Relaxed structures: Pm-3m ScPt3(100) on Fm-3m RbI(100)

8 cells of ScPt3(100) on 5 of RbI(100), with [01-1] along [01-3]; the film is strained by +2.9% and +2.9% in the plane and −2.8% along its normal. The learned potential PET-MAD placed the film on the substrate, for up to three pairs of terminations. DFT then relaxed up to 6 Å on each side of the interface, with the rest of the substrate held and the rest of the film rigid, and the same atoms of each slab alone.

The interface (25 I, 72 Pt, 25 Rb and 24 Sc atoms), relaxed in r2SCAN+rVV10:
146
Lattice="5.1726 10.3452 0 -10.3452 5.1726 0 0 0 40.32" pbc="T T F"
Rb 0.001 0.005 6.684
I -2.587 2.59 6.66
Rb -5.171 5.177 6.684
Rb 0.001 5.177 6.684
I -7.759 7.763 6.66
I -2.587 7.763 6.66
I 2.586 7.763 6.66
Rb -5.171 10.35 6.684
Rb 0.001 10.35 6.684
I -2.587 12.936 6.66
I -0.005 0.002 10.33
Rb -2.576 2.596 10.322
I -5.178 5.175 10.33
I -0.005 5.175 10.33
Rb -7.748 7.769 10.322
Rb -2.576 7.769 10.322
Rb 2.597 7.769 10.322
I -5.178 10.347 10.33
I -0.005 10.347 10.33
Rb -2.576 12.942 10.322
Rb 0 0 13.987
I -2.586 2.586 13.987
Rb -5.173 5.173 13.987
Rb 0 5.173 13.987
I -7.759 7.759 13.987
I -2.586 7.759 13.987
I 2.586 7.759 13.987
Rb -5.173 10.345 13.987
Rb 0 10.345 13.987
I -2.586 12.931 13.987
I 0.001 0.009 17.601
I -5.145 5.196 17.641
I -0.016 5.177 17.593
Rb 2.604 7.748 17.625
I -5.154 10.314 17.622
I -0.002 10.333 17.591
Rb -2.582 12.94 17.634
Rb -2.587 2.578 17.689
Rb -7.766 7.755 17.69
Rb -2.573 7.767 17.68
Rb 0.021 5.232 21.173
Rb 5.107 10.289 21.225
Rb -5.273 10.366 21.243
Rb 0.073 10.38 21.181
Rb -5.138 5.141 21.268
I 2.507 7.752 21.26
I -2.579 12.875 21.257
I -2.517 2.681 21.468
I -7.772 7.697 21.451
I -2.636 7.831 21.949
Pt -1.029 2.097 24.101
Pt -3.7 3.381 24.094
Pt -2.318 5.972 24.108
Pt 1.621 7.335 24.079
Pt -0.963 8.649 24.118
Pt -7.552 8.742 24.057
Pt 2.857 9.929 24.144
Pt -2.313 12.552 24.069
Pt 0.257 4.722 24.224
Pt -6.263 4.755 24.212
Pt -8.818 6.018 24.15
Pt -4.948 7.35 24.155
Pt -3.606 9.967 24.174
Pt 0.285 11.216 24.213
Pt -6.189 11.28 24.198
Pt -4.941 13.81 24.172
Pt -0.386 0.25 26.013
Sc -2.947 1.518 25.968
Pt -5.572 2.816 26.022
Sc 0.903 2.79 25.963
Sc -8.172 4.095 25.98
Pt -1.722 4.114 25.986
Sc -4.265 5.383 25.956
Pt 2.215 5.384 26.014
Pt -6.855 6.733 25.994
Sc -0.366 6.701 25.953
Pt -2.967 7.977 25.988
Sc 3.473 8.011 25.979
Pt 0.888 9.237 26.002
Sc -5.574 9.291 25.963
Sc -1.674 10.587 25.972
Pt -4.221 11.867 26.013
Pt -1.034 2.178 27.903
Pt -3.627 3.459 27.908
Pt -6.209 4.763 27.912
Pt 0.253 4.75 27.904
Pt -8.79 6.047 27.906
Pt -2.326 6.05 27.902
Pt -4.907 7.337 27.904
Pt 1.55 7.328 27.908
Pt -7.502 8.634 27.911
Pt -1.043 8.631 27.907
Pt -3.623 9.916 27.909
Pt 2.842 9.931 27.903
Pt -6.197 11.225 27.909
Pt 0.267 11.21 27.907
Pt -2.319 12.511 27.917
Pt -4.922 13.809 27.904
Pt -0.386 0.228 29.804
Sc -2.976 1.519 29.8
Pt -5.559 2.814 29.804
Sc 0.903 2.812 29.8
Sc -8.149 4.105 29.8
Pt -1.679 4.107 29.804
Sc -4.269 5.399 29.8
Pt 2.2 5.4 29.804
Pt -6.852 6.693 29.804
Sc -0.39 6.692 29.8
Pt -2.972 7.987 29.804
Sc 3.49 7.985 29.8
Sc -5.563 9.278 29.8
Pt 0.907 9.28 29.804
Sc -1.683 10.571 29.8
Pt -4.266 11.866 29.804
Pt -1.034 2.168 31.75
Pt -6.206 4.755 31.75
Pt -2.327 6.048 31.75
Pt 1.553 7.341 31.75
Pt -7.499 8.634 31.75
Pt -3.62 9.927 31.75
Pt 0.259 11.22 31.75
Pt -4.913 13.807 31.75
Pt -3.616 3.462 31.751
Pt 0.263 4.755 31.751
Pt -8.789 6.048 31.751
Pt -4.91 7.342 31.751
Pt -1.03 8.635 31.751
Pt 2.849 9.928 31.751
Pt -6.203 11.221 31.751
Pt -2.323 12.514 31.751
Pt -0.385 0.23 33.615
Pt -5.557 2.816 33.615
Pt -1.678 4.109 33.615
Pt 2.202 5.402 33.615
Pt -6.85 6.695 33.615
Pt -2.971 7.988 33.615
Pt 0.909 9.282 33.615
Pt -4.264 11.868 33.615
Sc -2.975 1.521 33.66
Sc 0.905 2.814 33.66
Sc -8.147 4.107 33.66
Sc -4.268 5.4 33.66
Sc -0.388 6.693 33.66
Sc 3.491 7.987 33.66
Sc -5.561 9.28 33.66
Sc -1.682 10.573 33.66

The strained slab of Pm-3m ScPt3(100) alone (72 Pt and 24 Sc atoms), relaxed in r2SCAN+rVV10:
96
Lattice="5.1726 10.3452 0 -10.3452 5.1726 0 0 0 23.04" pbc="T T F"
Pt -1.036 2.172 6.759
Pt -3.622 3.466 6.759
Pt -6.208 4.759 6.759
Pt 0.258 4.759 6.759
Pt -8.794 6.052 6.759
Pt -2.329 6.052 6.759
Pt -4.915 7.345 6.759
Pt 1.551 7.345 6.759
Pt -7.502 8.638 6.759
Pt -1.035 8.638 6.759
Pt -3.622 9.931 6.758
Pt 2.844 9.931 6.759
Pt -6.208 11.225 6.758
Pt 0.258 11.224 6.759
Pt -2.328 12.518 6.758
Pt -4.915 13.811 6.758
Pt -0.389 0.233 8.606
Sc -2.975 1.526 8.563
Pt -5.562 2.819 8.606
Sc 0.904 2.819 8.563
Sc -8.148 4.112 8.563
Pt -1.682 4.112 8.606
Sc -4.269 5.405 8.563
Pt 2.197 5.405 8.606
Pt -6.855 6.699 8.606
Sc -0.389 6.698 8.563
Pt -2.975 7.992 8.606
Sc 3.491 7.991 8.564
Sc -5.562 9.285 8.563
Pt 0.904 9.285 8.606
Sc -1.682 10.578 8.563
Pt -4.268 11.871 8.606
Pt -1.036 2.172 10.515
Pt -3.622 3.466 10.515
Pt -6.209 4.759 10.515
Pt 0.258 4.759 10.515
Pt -8.794 6.052 10.515
Pt -2.329 6.052 10.515
Pt -4.915 7.345 10.514
Pt 1.55 7.345 10.515
Pt -7.502 8.638 10.515
Pt -1.035 8.638 10.515
Pt -3.623 9.931 10.515
Pt 2.844 9.931 10.515
Pt -6.208 11.225 10.515
Pt 0.257 11.224 10.515
Pt -2.328 12.518 10.514
Pt -4.915 13.811 10.515
Pt -0.388 0.233 12.412
Sc -2.978 1.525 12.407
Pt -5.56 2.82 12.412
Sc 0.902 2.818 12.407
Sc -8.15 4.111 12.407
Pt -1.681 4.113 12.412
Sc -4.271 5.404 12.407
Pt 2.199 5.406 12.412
Pt -6.854 6.699 12.412
Sc -0.392 6.697 12.407
Pt -2.974 7.992 12.412
Sc 3.488 7.991 12.407
Sc -5.564 9.284 12.407
Pt 0.905 9.286 12.412
Sc -1.685 10.577 12.407
Pt -4.267 11.872 12.412
Pt -1.035 2.174 14.357
Pt -3.618 3.468 14.358
Pt -6.208 4.76 14.357
Pt 0.261 4.761 14.358
Pt -8.791 6.054 14.358
Pt -2.329 6.053 14.357
Pt -4.911 7.348 14.358
Pt 1.551 7.347 14.357
Pt -7.501 8.64 14.357
Pt -1.032 8.641 14.358
Pt -3.622 9.933 14.357
Pt 2.848 9.934 14.358
Pt -6.204 11.227 14.358
Pt 0.258 11.226 14.357
Pt -2.325 12.52 14.358
Pt -4.915 13.812 14.357
Pt -0.386 0.235 16.223
Pt -5.559 2.822 16.223
Pt -1.679 4.115 16.223
Pt 2.2 5.408 16.223
Pt -6.852 6.701 16.223
Pt -2.973 7.994 16.223
Pt 0.907 9.287 16.223
Pt -4.266 11.874 16.223
Sc -2.976 1.527 16.268
Sc 0.903 2.82 16.268
Sc -8.149 4.113 16.268
Sc -4.27 5.406 16.268
Sc -0.39 6.699 16.268
Sc 3.489 7.992 16.268
Sc -5.563 9.286 16.268
Sc -1.683 10.579 16.268

The interface (25 I, 72 Pt, 25 Rb and 24 Sc atoms), relaxed in r2SCAN+rVV10:
146
Lattice="5.1726 10.3452 0 -10.3452 5.1726 0 0 0 40.32" pbc="T T F"
Rb 0.001 0.005 6.608
I -2.587 2.59 6.583
Rb -5.171 5.177 6.608
Rb 0.001 5.177 6.608
I -7.759 7.763 6.583
I -2.587 7.763 6.583
I 2.586 7.763 6.583
Rb -5.171 10.35 6.608
Rb 0.001 10.35 6.608
I -2.587 12.936 6.583
Rb -2.576 2.596 10.246
Rb -7.748 7.769 10.246
Rb -2.576 7.769 10.246
Rb 2.597 7.769 10.246
Rb -2.576 12.942 10.246
I -0.005 0.002 10.254
I -5.178 5.175 10.254
I -0.005 5.175 10.254
I -5.178 10.347 10.254
I -0.005 10.347 10.254
Rb 0 0 13.911
I -2.586 2.586 13.911
Rb -5.173 5.173 13.911
Rb 0 5.173 13.911
I -7.759 7.759 13.911
I -2.586 7.759 13.911
I 2.586 7.759 13.911
Rb -5.173 10.345 13.911
Rb 0 10.345 13.911
I -2.586 12.931 13.911
Rb -2.559 7.728 17.425
I -5.168 5.122 17.537
I 0.056 5.126 17.528
I -5.168 10.333 17.539
I 0.045 10.341 17.536
I -5.148 15.494 17.524
Rb -2.555 2.569 17.649
Rb -7.722 7.725 17.646
Rb -2.567 12.894 17.649
Rb 2.607 7.737 17.651
I -2.509 7.66 20.887
Rb -5.098 15.46 21.061
Rb -4.932 5.105 21.159
Rb 0.068 5.263 21.158
Rb -5.061 10.093 21.158
Rb -0.105 10.233 21.158
I -2.548 2.303 21.64
I -7.861 7.702 21.623
I 2.874 7.665 21.618
I -2.506 13.043 21.609
Pt -7.634 3.867 24.183
Pt -9.046 7.66 24.185
Sc -2.48 7.654 24.206
Pt 2.684 11.435 24.19
Pt -6.269 12.806 24.185
Sc -1.241 3.784 24.342
Pt -3.823 5.106 24.348
Pt 0.066 6.31 24.346
Sc -6.351 6.414 24.345
Sc 1.385 8.89 24.336
Pt -5.03 8.992 24.348
Pt -1.14 10.204 24.345
Sc -3.717 11.52 24.339
Sc -7.657 10.237 24.353
Sc 0.105 12.821 24.353
Sc -5.066 15.407 24.419
Pt -0.544 1.843 26.131
Pt -3.134 3.108 26.142
Pt -8.29 5.714 26.131
Pt 2.061 6.999 26.141
Pt -7.027 8.305 26.143
Pt 3.326 9.586 26.129
Pt -1.828 12.195 26.143
Pt -4.417 13.458 26.129
Pt -5.748 4.411 26.161
Pt 0.758 4.385 26.162
Pt -1.862 5.715 26.185
Pt -4.418 7.033 26.186
Pt -0.544 8.272 26.183
Pt -3.1 9.589 26.184
Pt -5.721 10.919 26.16
Pt 0.785 10.89 26.162
Sc -1.192 3.772 28.097
Pt -3.79 5.065 28.087
Pt 0.105 6.343 28.087
Sc -6.36 6.361 28.096
Pt -8.942 7.637 28.088
Sc -2.481 7.652 28.112
Sc 1.397 8.941 28.096
Pt -5.068 8.96 28.086
Sc -7.654 10.239 28.097
Pt -1.173 10.238 28.086
Sc -3.772 11.53 28.096
Pt 2.706 11.536 28.087
Pt -6.366 12.838 28.087
Sc 0.105 12.824 28.097
Pt -2.496 14.112 28.087
Sc -5.068 15.41 28.089
Pt -0.542 1.833 29.984
Pt -3.128 3.125 29.982
Pt -5.715 4.419 29.984
Pt 0.751 4.418 29.982
Pt -8.301 5.711 29.982
Pt -1.835 5.713 29.984
Pt -4.421 7.004 29.982
Pt 2.044 7.006 29.984
Pt -7.008 8.299 29.984
Pt -0.542 8.297 29.982
Pt -3.128 9.592 29.984
Pt 3.337 9.59 29.982
Pt -5.715 10.883 29.982
Pt 0.751 10.885 29.984
Pt -1.835 12.177 29.982
Pt -4.422 13.471 29.984
Pt -3.775 5.063 31.888
Pt 0.104 6.356 31.888
Pt -8.948 7.65 31.888
Pt -5.068 8.943 31.888
Pt -1.189 10.236 31.888
Pt 2.691 11.529 31.888
Pt -6.362 12.822 31.888
Pt -2.482 14.115 31.888
Sc -1.184 3.774 31.955
Sc -6.356 6.36 31.955
Sc -2.477 7.653 31.955
Sc 1.403 8.946 31.955
Sc -7.65 10.239 31.955
Sc -3.77 11.533 31.955
Sc 0.109 12.826 31.955
Sc -5.063 15.412 31.955
Pt -0.54 1.832 33.728
Pt -3.126 3.124 33.727
Pt -5.713 4.419 33.728
Pt 0.754 4.417 33.727
Pt -8.298 5.71 33.727
Pt -1.833 5.712 33.728
Pt -4.419 7.003 33.727
Pt 2.046 7.005 33.728
Pt -7.006 8.298 33.728
Pt -0.539 8.297 33.727
Pt -3.126 9.591 33.728
Pt 3.34 9.59 33.727
Pt -5.712 10.883 33.727
Pt 0.753 10.884 33.728
Pt -1.832 12.176 33.727
Pt -4.42 13.471 33.728

The strained slab of Pm-3m ScPt3(100) alone (72 Pt and 24 Sc atoms), relaxed in r2SCAN+rVV10:
96
Lattice="5.1726 10.3452 0 -10.3452 5.1726 0 0 0 23.04" pbc="T T F"
Sc -1.186 3.769 6.848
Sc -6.359 6.355 6.848
Sc -2.478 7.651 6.848
Sc 1.401 8.942 6.848
Sc -7.651 10.235 6.848
Sc -3.771 11.528 6.848
Sc 0.108 12.822 6.848
Sc -5.066 15.409 6.848
Pt -3.771 5.063 6.861
Pt 0.109 6.357 6.861
Pt -8.944 7.65 6.861
Pt -5.064 8.944 6.861
Pt -1.186 10.236 6.861
Pt 2.695 11.53 6.861
Pt -6.358 12.823 6.861
Pt -2.477 14.116 6.861
Pt -0.538 1.831 8.703
Pt -3.125 3.124 8.703
Pt -5.711 4.417 8.703
Pt 0.754 4.417 8.703
Pt -8.298 5.71 8.703
Pt -1.832 5.71 8.702
Pt -4.418 7.003 8.702
Pt 2.048 7.003 8.703
Pt -7.004 8.296 8.702
Pt -0.539 8.296 8.703
Pt -3.125 9.59 8.703
Pt 3.341 9.59 8.703
Pt -5.711 10.883 8.703
Pt 0.755 10.883 8.702
Pt -1.831 12.176 8.703
Pt -4.418 13.469 8.702
Sc -1.185 3.771 10.629
Pt -3.771 5.064 10.623
Sc -6.357 6.357 10.629
Pt 0.108 6.356 10.623
Pt -8.944 7.65 10.623
Sc -2.478 7.649 10.629
Pt -5.064 8.943 10.623
Sc 1.401 8.943 10.629
Sc -7.651 10.236 10.629
Pt -1.185 10.236 10.623
Sc -3.772 11.53 10.629
Pt 2.695 11.529 10.623
Pt -6.357 12.822 10.623
Sc 0.108 12.822 10.629
Pt -2.478 14.115 10.623
Sc -5.064 15.409 10.629
Pt -0.539 1.831 12.522
Pt -3.125 3.123 12.52
Pt -5.712 4.418 12.522
Pt 0.754 4.416 12.52
Pt -8.298 5.709 12.52
Pt -1.832 5.711 12.522
Pt -4.418 7.003 12.52
Pt 2.047 7.004 12.522
Pt -7.005 8.297 12.522
Pt -0.539 8.296 12.52
Pt -3.125 9.59 12.522
Pt 3.341 9.589 12.52
Pt -5.711 10.882 12.52
Pt 0.754 10.883 12.522
Pt -1.832 12.175 12.52
Pt -4.418 13.47 12.522
Pt -3.772 5.062 14.425
Pt 0.108 6.355 14.425
Pt -8.944 7.648 14.425
Pt -5.065 8.941 14.425
Pt -1.186 10.234 14.425
Pt 2.694 11.527 14.425
Pt -6.358 12.821 14.425
Pt -2.479 14.114 14.425
Sc -1.181 3.772 14.492
Sc -6.353 6.358 14.492
Sc -2.474 7.652 14.492
Sc 1.406 8.945 14.492
Sc -7.646 10.238 14.492
Sc -3.767 11.531 14.492
Sc 0.113 12.824 14.492
Sc -5.06 15.41 14.492
Pt -0.537 1.831 16.265
Pt -3.122 3.122 16.264
Pt -5.709 4.417 16.265
Pt 0.757 4.416 16.264
Pt -8.295 5.709 16.264
Pt -1.83 5.71 16.265
Pt -4.415 7.002 16.264
Pt 2.05 7.003 16.265
Pt -7.003 8.296 16.265
Pt -0.536 8.295 16.264
Pt -3.123 9.59 16.265
Pt 3.344 9.588 16.264
Pt -5.709 10.881 16.264
Pt 0.756 10.883 16.265
Pt -1.829 12.175 16.264
Pt -4.416 13.469 16.265
